Relaxed structures from a DFT study of interstitial Al in HfZrO4 (P-1)

They can include metastable forms and reference structures, such as a clean host or a free molecule. Learned potentials proposed many of the starting structures, and made any amorphous part.

A periodic cell (AlHf12O48Zr12, charge +3), relaxed in r2SCAN:
73
Lattice="-6.0065 5.1987 -5.2178 -6.0416 -5.2094 -5.2139 -3.3502 0.0228 10.493" pbc="T T T"
O -8.567 -0.868 -7.042
Zr -10.324 0.135 -6.683
Hf -7.437 -2.388 -6.341
O -9.07 1.807 -6.175
Hf -7.064 2.893 -6.041
O -10.923 -1.31 -5.285
O -6.361 -3.955 -5.159
O -11.351 1.268 -5.1
O -6.215 1.285 -5.082
O -8.115 -1.765 -4.421
O -8.079 3.483 -4.398
Hf -4.943 -2.812 -4.269
Hf -9.843 -2.831 -4.103
Hf -9.84 2.417 -4.128
Zr -12.038 -0.219 -3.667
Zr -6.96 -0.223 -3.681
O -8.653 0.892 -3.46
O -10.45 -1.359 -2.697
O -5.319 -1.409 -2.735
O -5.3 3.823 -2.658
O -5.867 -3.871 -2.507
O -5.777 1.316 -2.469
O -10.946 1.375 -2.477
O -2.495 -1.133 -1.89
O -7.626 -0.862 -1.785
O -12.72 -0.816 -1.72
O -7.627 4.32 -1.742
Zr -9.372 0.221 -1.501
Zr -4.247 0.181 -1.502
Zr -14.451 0.259 -1.499
Hf -6.481 -2.389 -1.064
Hf -6.455 2.784 -1.047
O -8.184 -3.455 -0.773
O -8.188 1.746 -0.771
O -3.057 1.686 -0.822
O -10.012 -1.277 -0.087
O -4.89 -1.282 -0.098
O -10.511 1.266 0.129
O -5.378 1.257 0.139
O -7.203 -1.715 0.845
O -12.308 -1.756 0.887
O -7.186 3.452 0.856
Hf -8.914 -2.784 1.103
Hf -8.909 2.438 1.097
Zr -11.122 -0.274 1.512
Zr -6.034 -0.194 1.554
Zr -0.898 -0.194 1.611
O -7.75 -4.297 1.826
O -2.634 0.875 1.832
O -7.863 0.871 1.876
O -12.908 0.989 1.868
O -4.467 -1.351 2.517
O -9.586 -1.29 2.536
Al -12.063 2.398 2.58
O -9.457 3.926 2.602
O -10.086 -3.812 2.738
O -4.954 1.365 2.747
O -10.358 1.6 2.706
O -6.722 -0.821 3.57
Zr -3.349 0.237 3.732
Zr -8.413 0.216 3.767
Hf -5.551 2.829 4.149
Hf -5.559 -2.419 4.172
O -7.34 -3.374 4.453
O -7.312 1.807 4.467
O -9.184 -1.257 5.139
O -4.042 -1.264 5.173
O -4.46 1.306 5.345
O -8.986 4.02 5.289
O -6.277 -1.885 6.245
Hf -7.946 2.38 6.434
Zr -5.032 -0.13 6.774
O -6.815 0.823 7.071

A periodic cell (AlHf12O48Zr12, charge +1), relaxed in r2SCAN:
73
Lattice="-6.0065 5.1987 -5.2178 -6.0416 -5.2094 -5.2139 -3.3502 0.0228 10.493" pbc="T T T"
O -8.504 -0.822 -7.013
Zr -10.234 0.246 -6.621
Hf -7.43 -2.4 -6.333
Hf -7.351 2.826 -6.288
O -9.055 1.751 -5.981
O -10.97 -1.261 -5.329
O -6.564 -3.835 -5.177
O -6.292 1.202 -5.092
O -11.379 1.297 -5.04
O -8.21 -1.699 -4.429
O -8.072 3.478 -4.401
Hf -9.895 -2.801 -4.126
Hf -4.764 2.169 -4.114
Hf -9.809 2.413 -4.081
Zr -6.982 -0.285 -3.683
Zr -12.079 -0.186 -3.632
O -8.663 0.896 -3.366
O -5.143 3.937 -2.878
O -5.384 -1.374 -2.719
O -10.504 -1.34 -2.682
O -5.787 -3.864 -2.467
O -5.853 1.387 -2.47
O -10.971 1.37 -2.432
O -7.681 -0.895 -1.757
O -2.508 -0.864 -1.771
O -7.573 4.347 -1.792
O -12.798 -0.83 -1.684
Zr -9.387 0.231 -1.473
Zr -4.259 0.193 -1.488
Hf -6.469 -2.387 -1.06
Hf -6.505 2.809 -1.028
O -8.185 -3.48 -0.774
O -8.191 1.757 -0.754
O -3.154 1.788 -0.843
O -4.9 -1.279 -0.086
O -10.055 -1.284 -0.043
O -5.414 1.276 0.14
O -10.487 1.289 0.175
O -7.225 -1.738 0.838
O -12.43 -1.639 0.865
O -7.197 3.46 0.872
Al -13.682 -0.39 0.953
Hf -8.942 -2.831 1.101
Hf -8.917 2.422 1.147
Zr -6.046 -0.214 1.545
Zr -0.954 -0.132 1.506
Zr -10.935 -0.173 1.646
O -7.8 -4.325 1.829
O -7.788 0.865 1.837
O -2.667 0.929 1.819
O -12.758 0.868 1.869
O -4.429 -1.334 2.529
O -9.503 -1.359 2.568
O -9.582 3.864 2.552
O -10.16 -3.799 2.701
O -4.958 1.386 2.749
O -10.029 1.37 2.807
O -6.696 -0.805 3.488
Zr -3.367 0.239 3.729
Zr -8.581 -4.906 3.752
Zr -8.442 0.199 3.787
Hf -5.595 -2.366 4.188
Hf -5.572 2.832 4.155
O -7.39 -3.287 4.343
O -7.272 1.722 4.508
O -9.181 -1.279 5.173
O -3.996 -1.26 5.153
O -9.066 3.819 5.16
O -4.502 1.294 5.339
O -6.343 -1.767 6.089
Hf -8.129 -2.84 6.256
Zr -5.143 -0.237 6.767
O -6.893 0.817 7.064

A periodic cell (AlHf12O48Zr12, charge +2, atomic moments summing to 0.7 μB), relaxed in r2SCAN:
73
Lattice="-6.0065 5.1987 -5.2178 -6.0416 -5.2094 -5.2139 -3.3502 0.0228 10.493" pbc="T T T"
O -8.506 -0.842 -7.021
Zr -10.244 0.242 -6.642
Hf -7.412 -2.407 -6.3
Hf -7.351 2.82 -6.291
O -9.063 1.755 -6.018
O -10.959 -1.268 -5.345
O -6.415 -3.89 -5.112
O -6.292 1.223 -5.096
O -11.383 1.289 -5.063
O -8.182 -1.726 -4.411
O -8.078 3.459 -4.401
Hf -9.904 -2.792 -4.121
Hf -4.753 2.15 -4.11
Hf -9.834 2.408 -4.092
Zr -7 -0.258 -3.677
Zr -12.066 -0.193 -3.649
O -8.677 0.894 -3.382
O -5.164 3.971 -2.918
O -10.496 -1.34 -2.688
O -5.375 -1.335 -2.709
O -5.786 -3.844 -2.494
O -5.845 1.398 -2.466
O -10.979 1.37 -2.442
O -7.679 -0.881 -1.761
O -2.494 -0.858 -1.754
O -7.584 4.354 -1.778
O -12.789 -0.846 -1.707
Zr -9.396 0.232 -1.474
Zr -4.25 0.199 -1.471
Hf -6.481 -2.384 -1.061
Hf -6.513 2.8 -1.021
O -8.198 -3.471 -0.787
O -8.198 1.757 -0.758
O -3.107 1.764 -0.809
O -4.901 -1.28 -0.084
O -10.058 -1.282 -0.043
O -5.406 1.28 0.14
O -10.494 1.288 0.174
O -7.227 -1.733 0.828
O -12.42 -1.67 0.861
Al -13.683 -0.452 0.891
O -7.197 3.459 0.868
Hf -8.942 -2.815 1.096
Hf -8.92 2.418 1.143
Zr -6.047 -0.216 1.548
Zr -1.048 -0.152 1.538
Zr -10.943 -0.181 1.636
O -7.785 -4.312 1.812
O -12.851 0.837 1.781
O -7.789 0.867 1.84
O -2.698 0.911 1.824
O -4.43 -1.337 2.531
O -9.512 -1.355 2.569
O -9.571 3.861 2.558
O -10.143 -3.797 2.727
O -10.054 1.368 2.795
O -4.966 1.381 2.754
O -6.714 -0.83 3.486
Zr -8.546 -4.907 3.695
Zr -8.444 0.206 3.771
Zr -3.395 0.238 3.757
Hf -5.573 2.824 4.148
Hf -5.593 -2.375 4.189
O -7.365 -3.326 4.411
O -7.275 1.717 4.509
O -9.175 -1.27 5.184
O -4.005 -1.26 5.164
O -9.049 3.89 5.174
O -4.503 1.297 5.352
O -6.334 -1.745 6.11
Hf -8.106 -2.719 6.313
Zr -5.128 -0.22 6.784
O -6.884 0.819 7.082

A periodic cell (AlHf12O48Zr12, charge +3), relaxed in r2SCAN:
73
Lattice="-6.0065 5.1987 -5.2178 -6.0416 -5.2094 -5.2139 -3.3502 0.0228 10.493" pbc="T T T"
O -8.501 -0.901 -6.993
Zr -10.277 0.196 -6.733
Hf -7.377 2.816 -6.277
Hf -7.365 -2.412 -6.204
O -9.063 1.723 -6.056
O -10.938 -1.267 -5.308
O -6.293 -3.908 -5.121
O -11.374 1.27 -5.096
O -6.202 1.328 -5.08
O -8.113 -1.727 -4.358
O -8.079 3.457 -4.407
Hf -9.837 -2.813 -4.102
Hf -4.761 -2.747 -4.095
Hf -9.815 2.401 -4.125
Zr -12.021 -0.162 -3.669
Zr -6.912 -0.179 -3.671
O -8.654 0.883 -3.395
O -10.496 -1.345 -2.659
O -5.326 -1.325 -2.688
O -5.298 3.868 -2.713
O -5.791 -3.831 -2.493
O -10.962 1.386 -2.489
O -5.826 1.392 -2.47
O -2.497 -0.849 -1.809
O -7.6 4.323 -1.754
O -7.615 -0.844 -1.741
O -12.707 -0.689 -1.573
Zr -9.345 0.195 -1.502
Zr -4.238 0.245 -1.493
Hf -6.449 -2.378 -1.056
Hf -6.454 2.807 -1.046
O -8.164 -3.469 -0.784
O -3.049 1.751 -0.764
O -8.265 1.77 -0.729
O -4.875 -1.263 -0.094
O -9.93 -1.323 -0.004
Al -12.506 0.241 -0.029
O -10.794 1.058 0.086
O -5.382 1.291 0.135
O -12.331 -1.457 0.776
O -7.16 -1.783 0.871
O -7.167 3.434 0.945
Hf -8.882 -2.832 1.087
Hf -8.85 2.429 1.139
Zr -6.015 -0.206 1.526
Zr -0.903 -0.208 1.533
O -12.886 0.825 1.69
O -7.816 -4.395 1.818
Zr -10.831 -0.287 1.846
O -7.795 0.83 1.841
O -2.612 0.885 1.823
O -4.423 -1.336 2.516
O -9.591 3.863 2.52
O -10.17 -3.801 2.723
O -9.413 -1.423 2.678
O -4.913 1.364 2.738
O -10.02 1.369 2.807
O -6.692 -0.821 3.502
Zr -8.756 -4.974 3.61
Zr -3.316 0.212 3.72
Zr -8.369 0.275 3.844
Hf -5.541 -2.317 4.121
Hf -5.453 2.784 4.171
O -7.317 -3.536 4.466
O -7.224 1.848 4.47
O -4.017 -1.335 5.145
O -9.108 4 5.147
O -9.125 -1.228 5.223
O -4.47 1.272 5.335
O -6.368 -1.734 6.038
Hf -8.029 2.468 6.366
Zr -5.217 -0.211 6.732
O -6.871 0.962 7.048

A periodic cell (AlHf12O48Zr12, charge +2, atomic moments summing to 0.7 μB), relaxed in r2SCAN:
73
Lattice="-6.0065 5.1987 -5.2178 -6.0416 -5.2094 -5.2139 -3.3502 0.0228 10.493" pbc="T T T"
O -8.526 -0.944 -6.98
Zr -10.226 0.209 -6.696
Hf -7.353 -2.443 -6.29
Hf -7.303 2.729 -6.318
O -9.048 1.721 -5.998
O -10.928 -1.262 -5.263
O -6.214 -3.899 -5.102
O -11.398 1.333 -5.086
O -6.276 1.252 -5.149
O -8.164 -1.839 -4.393
O -8.122 3.434 -4.373
Hf -9.94 -2.776 -4.097
Hf -9.855 2.324 -4.065
Zr -7.023 -0.255 -3.769
Zr -12.081 -0.205 -3.652
Zr -6.7 5.02 -3.598
O -8.726 0.799 -3.439
O -10.487 -1.358 -2.663
O -5.372 -1.33 -2.738
O -5.207 3.79 -2.651
O -5.993 1.414 -2.597
O -5.794 -3.801 -2.468
O -10.977 1.344 -2.446
O -12.789 -0.87 -1.754
O -7.609 -0.823 -1.769
Zr -4.537 0.301 -1.75
O -7.591 4.408 -1.741
O -2.53 -0.828 -1.637
Zr -14.504 0.231 -1.451
Zr -9.383 0.218 -1.459
Hf -6.528 -2.411 -1.08
Hf -6.512 2.858 -1.04
O -8.224 -3.413 -0.868
O -8.235 1.794 -0.807
O -3.041 1.468 -0.693
O -10.017 -1.276 -0.063
O -4.593 -1.044 -0.02
Al -2.78 -0.234 0.106
O -5.464 1.342 0.07
O -10.516 1.279 0.166
O -7.127 -1.754 0.799
O -12.349 -1.737 0.837
O -7.232 3.48 0.851
Hf -8.933 -2.79 1.114
Hf -8.944 2.392 1.123
Zr -11.163 -0.233 1.566
Zr -6.033 -0.183 1.567
O -2.745 0.712 1.678
O -7.802 -4.313 1.821
O -7.777 0.86 1.804
O -12.895 0.86 1.86
O -9.564 -1.379 2.54
O -4.442 -1.379 2.558
O -9.615 3.842 2.559
O -4.932 1.361 2.737
O -10.105 -3.851 2.785
O -10.067 1.337 2.761
O -6.742 -0.868 3.458
Zr -8.473 0.205 3.74
Zr -3.368 0.183 3.737
Hf -5.574 -2.382 4.19
Hf -5.571 2.829 4.178
O -7.283 1.738 4.434
O -7.288 -3.441 4.465
O -9.185 -1.278 5.151
O -4.014 -1.252 5.166
O -9.089 3.912 5.158
O -4.455 1.285 5.38
O -6.326 -1.694 6.11
Hf -8.015 -2.795 6.35
Hf -8.057 2.449 6.292
Zr -5.124 -0.179 6.803
O -6.9 0.925 7.067

A periodic cell (AlHf12O48Zr12, charge +1), relaxed in r2SCAN:
73
Lattice="-6.0065 5.1987 -5.2178 -6.0416 -5.2094 -5.2139 -3.3502 0.0228 10.493" pbc="T T T"
O -8.545 -0.904 -7.031
Zr -10.273 0.213 -6.744
Hf -7.34 -2.385 -6.328
Hf -7.339 2.814 -6.335
O -9.03 1.708 -6.048
O -10.971 -1.303 -5.352
O -6.295 -3.916 -5.133
O -11.346 1.258 -5.107
O -6.231 1.284 -5.133
O -8.089 3.474 -4.458
O -8.069 -1.704 -4.439
Hf -9.764 -2.724 -4.133
Hf -9.766 2.321 -4.147
Zr -6.867 -0.212 -3.69
Zr -11.98 -0.278 -3.57
O -8.572 0.896 -3.404
O -5.344 3.864 -2.779
O -5.29 -1.368 -2.737
O -10.161 -1.304 -2.62
O -5.854 -3.856 -2.514
O -10.922 1.339 -2.494
O -5.792 1.373 -2.481
O -2.509 -0.864 -1.827
O -7.653 4.347 -1.837
O -7.534 -0.836 -1.746
O -12.678 -0.694 -1.614
Zr -14.498 0.241 -1.496
Zr -9.322 0.209 -1.477
Zr -4.207 0.218 -1.54
Hf -6.497 2.855 -1.19
Hf -6.455 -2.423 -1.095
Hf -11.55 -2.313 -1.044
O -8.196 -3.457 -0.806
O -8.206 1.783 -0.804
O -3.081 1.757 -0.809
O -4.87 -1.27 -0.127
O -9.979 -1.251 -0.015
O -10.57 1.266 0.111
O -5.523 1.362 0.264
O -7.208 -1.806 0.825
O -7.349 3.451 0.769
O -12.338 -1.752 0.855
Hf -9.14 2.426 1.028
Hf -8.946 -2.846 1.12
Zr -5.956 -0.439 1.513
Zr -0.915 -0.195 1.465
Zr -11.171 -0.238 1.569
Al -6.398 2.225 1.707
O -7.781 -4.374 1.806
O -12.895 0.881 1.828
O -2.667 0.902 1.788
O -7.675 0.997 1.805
O -4.409 -1.415 2.493
O -9.587 3.855 2.5
O -9.544 -1.341 2.553
O -10.105 -3.826 2.742
O -10.042 1.35 2.724
O -5.023 1.262 2.734
O -6.763 -0.898 3.404
Zr -3.356 0.25 3.701
Zr -8.475 0.236 3.754
Hf -5.615 -2.416 4.129
O -7.356 -3.395 4.423
O -7.271 1.797 4.38
O -4.054 -1.266 5.092
O -9.119 -1.242 5.148
O -9.118 3.95 5.112
O -4.468 1.298 5.337
O -6.313 -1.744 6.051
Hf -8.043 -2.799 6.339
Hf -8.026 2.435 6.31
Zr -5.159 -0.182 6.738
O -6.893 0.879 7.017

A periodic cell (AlHf12O48Zr12, charge +3), relaxed in r2SCAN:
73
Lattice="-6.0065 5.1987 -5.2178 -6.0416 -5.2094 -5.2139 -3.3502 0.0228 10.493" pbc="T T T"
O -8.525 -0.946 -6.979
Zr -10.181 0.226 -6.666
Hf -7.365 -2.453 -6.299
O -9.029 1.749 -5.973
O -10.926 -1.257 -5.267
O -6.271 1.243 -5.156
O -6.289 -3.986 -5.078
O -11.379 1.348 -5.076
O -8.172 -1.833 -4.403
O -8.079 3.551 -4.4
Hf -9.943 -2.766 -4.102
Hf -9.855 2.332 -4.053
Zr -7.026 -0.261 -3.776
Zr -12.079 -0.198 -3.65
Zr -6.641 4.989 -3.54
O -8.704 0.835 -3.436
O -5.376 -1.355 -2.738
O -10.482 -1.35 -2.669
O -5.226 3.814 -2.655
O -5.984 1.437 -2.61
O -5.805 -3.848 -2.453
O -10.973 1.352 -2.446
O -12.783 -0.868 -1.752
O -7.601 -0.816 -1.774
Zr -4.567 0.301 -1.776
O -7.581 4.409 -1.749
O -2.508 -0.808 -1.622
Zr -14.493 0.223 -1.464
Zr -9.381 0.219 -1.458
Hf -6.544 -2.414 -1.071
Hf -6.514 2.846 -1.019
O -8.229 -3.42 -0.876
O -8.236 1.797 -0.803
O -3.064 1.474 -0.708
O -10.015 -1.276 -0.068
O -4.603 -1.045 -0.02
Al -2.885 -0.223 0.095
O -5.464 1.338 0.07
O -10.521 1.278 0.161
O -7.131 -1.756 0.797
O -12.347 -1.739 0.834
O -7.231 3.482 0.853
Hf -8.942 -2.793 1.114
Hf -8.947 2.391 1.124
Zr -11.157 -0.23 1.559
Zr -6.052 -0.183 1.571
O -2.689 0.705 1.641
O -7.796 -4.309 1.822
O -7.78 0.859 1.809
O -12.9 0.861 1.875
O -9.57 -1.378 2.537
O -4.434 -1.372 2.556
O -9.604 3.844 2.563
O -4.901 1.359 2.726
O -10.098 -3.854 2.781
O -10.07 1.337 2.755
O -6.742 -0.868 3.463
Zr -8.484 0.191 3.738
Zr -3.375 0.177 3.738
Hf -5.581 -2.386 4.194
Hf -10.636 2.757 4.161
Hf -5.56 2.828 4.169
O -7.285 1.742 4.425
O -7.318 -3.442 4.476
O -9.195 -1.312 5.149
O -4.021 -1.256 5.165
O -9.102 3.921 5.19
O -4.458 1.282 5.375
O -6.331 -1.711 6.126
Hf -8.018 -2.801 6.345
Hf -8.03 2.425 6.273
Zr -5.12 -0.181 6.801
O -6.897 0.912 7.061

A periodic cell (AlHf24O96Zr24, charge +3), relaxed in r2SCAN:
145
Lattice="4.2063 -10.4216 -5.2528 -4.2767 -10.3946 5.2606 -6.9153 -0.0147 -10.4522" pbc="T T T"
Zr -3.658 -10.687 -14.177
O -2.552 -9.108 -13.017
O -4.346 -11.325 -12.259
O -4.298 -6.102 -12.267
Zr -1.001 -10.293 -11.982
Hf -3.18 -12.834 -11.551
Hf -3.163 -7.631 -11.569
O -4.865 -8.702 -11.271
O -4.874 -13.907 -11.249
O -6.775 -16.924 -10.576
O -6.708 -11.726 -10.561
O -1.606 -11.723 -10.579
O -6.689 -6.502 -10.559
O -6.688 -1.309 -10.564
O -2.018 -9.165 -10.381
O -3.881 -6.98 -9.664
O -3.902 -12.191 -9.639
Hf -5.906 -18.457 -9.496
Hf -5.616 -13.261 -9.36
Hf -5.616 -8.038 -9.37
Hf -0.499 -8.012 -9.407
Hf -5.615 -2.845 -9.377
Zr -2.709 -5.446 -8.961
Zr -7.902 -15.847 -8.924
Zr -2.645 -15.774 -8.945
Zr -7.821 -10.668 -8.928
Zr -2.727 -10.654 -8.936
Zr -7.812 -5.435 -8.905
O -4.426 -14.811 -8.656
O -4.45 -9.558 -8.657
O 0.685 -9.524 -8.745
O -4.432 -4.347 -8.667
O -6.27 -17.034 -7.97
O -1.131 -11.785 -7.969
O -1.109 -6.573 -7.996
Al -3.659 -18.452 -7.934
O -6.258 -11.807 -7.946
O -6.242 -6.589 -7.93
O -6.229 -1.366 -7.949
O -1.621 -9.057 -7.76
O -6.734 -14.308 -7.713
O -1.643 -14.279 -7.74
O -6.761 -9.074 -7.714
O -6.734 -3.86 -7.717
O -3.459 -16.763 -7.133
O 1.693 -11.285 -7.06
O -8.561 -11.308 -7.004
O -3.437 -11.303 -7.017
O -3.415 -6.086 -7.032
O -8.533 -6.095 -6.93
Zr -0.054 -10.203 -6.78
Zr -5.141 -4.993 -6.755
Zr -5.192 -15.424 -6.745
Zr -5.161 -10.206 -6.742
Hf -7.404 -12.833 -6.317
Hf -2.262 -12.807 -6.308
Hf -7.389 -7.657 -6.307
Hf -2.248 -7.6 -6.332
O -4.021 -19.013 -6.198
Hf -2.007 -17.916 -6.066
O 1.108 -8.666 -6.086
O -3.948 -13.969 -6.022
O -9.12 -13.894 -6.007
O -9.161 -8.672 -6.015
O -3.984 -8.661 -6.027
O -3.953 -3.467 -6.04
O -5.84 -16.91 -5.351
O -0.688 -6.487 -5.357
O -5.828 -11.734 -5.338
O -0.708 -11.68 -5.344
O -5.867 -6.491 -5.298
O -0.579 -16.808 -5.234
O -6.303 -14.357 -5.115
O -1.174 -14.315 -5.117
O -6.302 -9.175 -5.116
O -1.196 -9.138 -5.123
O -6.255 -3.926 -5.111
O -1.15 -3.92 -5.129
O -3.011 -17.308 -4.422
O 2.108 -12.176 -4.438
O -8.175 -12.139 -4.417
O -3.04 -12.138 -4.422
O 2.138 -6.992 -4.444
O -3.004 -6.935 -4.422
O -2.995 -1.722 -4.445
Hf -4.711 -7.977 -4.157
Hf 0.392 -8.032 -4.155
O -8.097 -7.122 -4.233
Hf -4.735 -13.247 -4.14
Hf 0.392 -13.221 -4.142
Hf -4.685 -2.805 -4.141
Zr -6.939 -10.719 -3.741
Zr -1.84 -10.624 -3.719
Zr -1.786 -5.424 -3.713
Zr -1.808 -15.762 -3.636
O 1.541 -9.561 -3.454
O 1.56 -14.761 -3.433
O -3.559 -14.719 -3.402
O -3.669 -9.539 -3.385
O -8.705 -9.438 -3.387
O -3.508 -4.299 -3.421
O -0.256 -16.98 -2.689
O -0.281 -11.766 -2.735
O -5.387 -11.719 -2.721
O -0.21 -6.572 -2.738
O -6.169 -8.814 -2.555
O -5.258 -6.495 -2.65
O -0.757 -19.469 -2.52
O -0.734 -14.256 -2.484
O -5.879 -14.228 -2.495
O -0.761 -9.056 -2.503
O -0.701 -3.85 -2.505
O -2.578 -16.465 -1.777
O -7.707 -11.271 -1.804
O -2.544 -11.258 -1.753
O -2.484 -6.051 -1.768
Zr -4.316 -15.37 -1.497
Zr 0.856 -15.403 -1.518
Zr -4.215 -10.213 -1.48
Zr 0.837 -10.195 -1.524
Zr 0.868 -4.996 -1.52
Zr -4.187 -4.933 -1.508
Hf -1.461 -18.011 -1.127
Hf -6.522 -12.782 -1.066
Hf -1.369 -12.811 -1.059
Hf -1.343 -7.592 -1.079
Hf -1.332 -2.388 -1.094
O -3.1 -13.863 -0.794
O -3.103 -8.622 -0.787
O -3.055 -3.419 -0.794
O -4.947 -11.669 -0.094
O -0.407 -19.591 0.062
O -0.28 -14.351 0.122
O -5.371 -9.1 0.135
O -0.267 -9.144 0.111
O -0.257 -3.935 0.116
O -2.122 -12.157 0.823
O -2.051 -6.972 0.87
Hf -3.848 -13.22 1.103
Hf -3.742 -8.016 1.181
Zr -6.076 -10.622 1.553
O -2.685 -14.739 1.808
O -2.644 -9.566 1.81
O -4.484 -11.759 2.519
Zr -3.393 -10.229 3.705

A periodic cell (AlHf24O96Zr24, charge +1), relaxed in r2SCAN:
145
Lattice="4.2063 -10.4216 -5.2528 -4.2767 -10.3946 5.2606 -6.9153 -0.0147 -10.4522" pbc="T T T"
Zr -3.643 -10.573 -14.223
O -2.427 -9.101 -12.975
O -4.252 -11.296 -12.3
O -4.318 -6.149 -12.286
Zr -0.86 -10.198 -11.904
Hf -3.117 -7.626 -11.572
Hf -3.188 -12.833 -11.529
O -4.883 -13.874 -11.258
O -4.823 -8.721 -11.258
O -6.756 -16.9 -10.575
O -6.699 -11.701 -10.555
O -1.589 -11.718 -10.618
O -6.684 -6.535 -10.569
O -6.602 -1.426 -10.586
O -2.019 -9.153 -10.343
O -3.904 -12.171 -9.65
O -3.871 -6.969 -9.664
O -3.926 -17.416 -9.641
Hf -5.707 -18.487 -9.476
Hf -5.637 -13.239 -9.354
Hf -5.597 -8.035 -9.368
Hf -0.458 -8.028 -9.372
Hf -5.643 -3.062 -9.375
Zr -7.864 -15.869 -8.936
Zr -2.747 -15.878 -8.943
Zr -7.854 -10.628 -8.903
Zr -2.713 -10.646 -8.937
Zr -7.861 -5.484 -8.918
Zr -2.659 -5.469 -8.948
O -4.47 -14.766 -8.67
O 0.668 -9.577 -8.71
O -4.438 -9.553 -8.649
O -4.397 -4.393 -8.636
O -6.034 -1.289 -8.124
O -6.293 -17.003 -7.967
O -1.137 -11.787 -7.981
O -1.095 -6.579 -7.97
O -6.269 -11.781 -7.925
O -6.239 -6.57 -7.946
O -6.77 -14.265 -7.716
O -1.631 -14.28 -7.736
O -6.741 -9.061 -7.702
O -1.62 -9.068 -7.735
O -6.722 -3.833 -7.717
O -3.447 -16.502 -7.019
O -8.577 -11.273 -6.952
O -3.435 -11.301 -7.021
O 1.706 -11.277 -7.042
O -3.404 -6.105 -7.017
O -8.517 -6.029 -6.98
Zr -5.186 -15.416 -6.753
Zr -0.036 -10.198 -6.766
Zr -5.154 -10.19 -6.736
Zr -5.131 -5.019 -6.711
Hf -2.257 -17.996 -6.309
Hf -7.389 -12.814 -6.319
Hf -2.258 -12.815 -6.323
Hf -7.384 -7.591 -6.298
Hf -2.234 -7.612 -6.318
O 1.082 -8.619 -6.107
O -9.173 -8.521 -6.134
O -3.973 -19.076 -6.022
O -9.076 -13.956 -5.964
O -3.983 -13.894 -6.04
O -3.959 -8.677 -6.028
O -3.946 -3.49 -6.026
O -0.7 -16.894 -5.351
O -0.684 -11.695 -5.355
O -0.693 -6.473 -5.351
O -5.829 -16.908 -5.334
O -5.833 -11.713 -5.296
O -5.801 -6.496 -5.317
O -6.314 -14.341 -5.097
O -1.157 -14.333 -5.123
O -6.263 -9.146 -5.089
O -1.171 -9.142 -5.11
O -6.278 -3.944 -5.102
O -1.128 -3.926 -5.108
O 2.155 -12.149 -4.463
O 2.081 -6.9 -4.481
O -3.011 -17.361 -4.411
O -3.002 -12.164 -4.422
O -8.213 -12.066 -4.406
O -2.984 -6.956 -4.409
O -2.987 -1.763 -4.412
Al -9.462 -10.824 -4.302
Hf 0.418 -13.22 -4.158
Hf 0.398 -8.004 -4.172
Hf -4.707 -13.26 -4.143
Hf -4.683 -8.012 -4.13
Hf -4.707 -2.837 -4.129
Zr -1.826 -15.82 -3.714
Zr -1.805 -10.643 -3.712
Zr -1.8 -5.424 -3.706
Zr -6.7 -10.616 -3.605
O -3.568 -14.747 -3.434
O 1.571 -14.737 -3.441
O -8.53 -9.582 -3.382
O -3.552 -9.564 -3.425
O 1.573 -9.492 -3.437
O -3.534 -4.341 -3.429
O -0.243 -16.948 -2.74
O -5.273 -11.805 -2.676
O -0.198 -11.763 -2.737
O -5.349 -6.574 -2.709
O -0.219 -6.564 -2.739
O -0.815 -19.422 -2.569
O -5.875 -14.262 -2.478
O -0.733 -14.244 -2.501
O -5.806 -9.065 -2.464
O -0.717 -9.059 -2.489
O -0.695 -3.853 -2.502
O -2.571 -16.429 -1.808
O -7.602 -11.285 -1.752
O -2.494 -11.274 -1.771
O -2.513 -6.079 -1.783
Zr 0.883 -5.028 -1.553
Zr -4.287 -15.372 -1.494
Zr 0.835 -15.392 -1.52
Zr -4.208 -10.191 -1.46
Zr 0.87 -10.191 -1.517
Zr -4.245 -4.98 -1.507
Hf -1.439 -17.974 -1.132
Hf -1.353 -12.802 -1.07
Hf -1.34 -7.599 -1.087
Hf -1.34 -2.388 -1.108
Hf -6.49 -12.821 -1.029
O -3.09 -13.851 -0.787
O -3.062 -8.656 -0.793
O -3.049 -3.456 -0.808
O -4.925 -11.681 -0.072
O -0.569 -19.439 0.022
O -0.277 -14.333 0.119
O -5.39 -9.125 0.116
O -0.249 -9.14 0.121
O -0.268 -4.008 0.102
O -2.107 -12.143 0.839
O -2.105 -6.955 0.823
Hf -3.83 -13.211 1.121
Hf -3.844 -8.009 1.103
Zr -6.069 -10.62 1.534
O -2.659 -14.716 1.833
O -2.666 -9.52 1.796
O -4.491 -11.748 2.528
Zr -3.449 -10.121 3.711
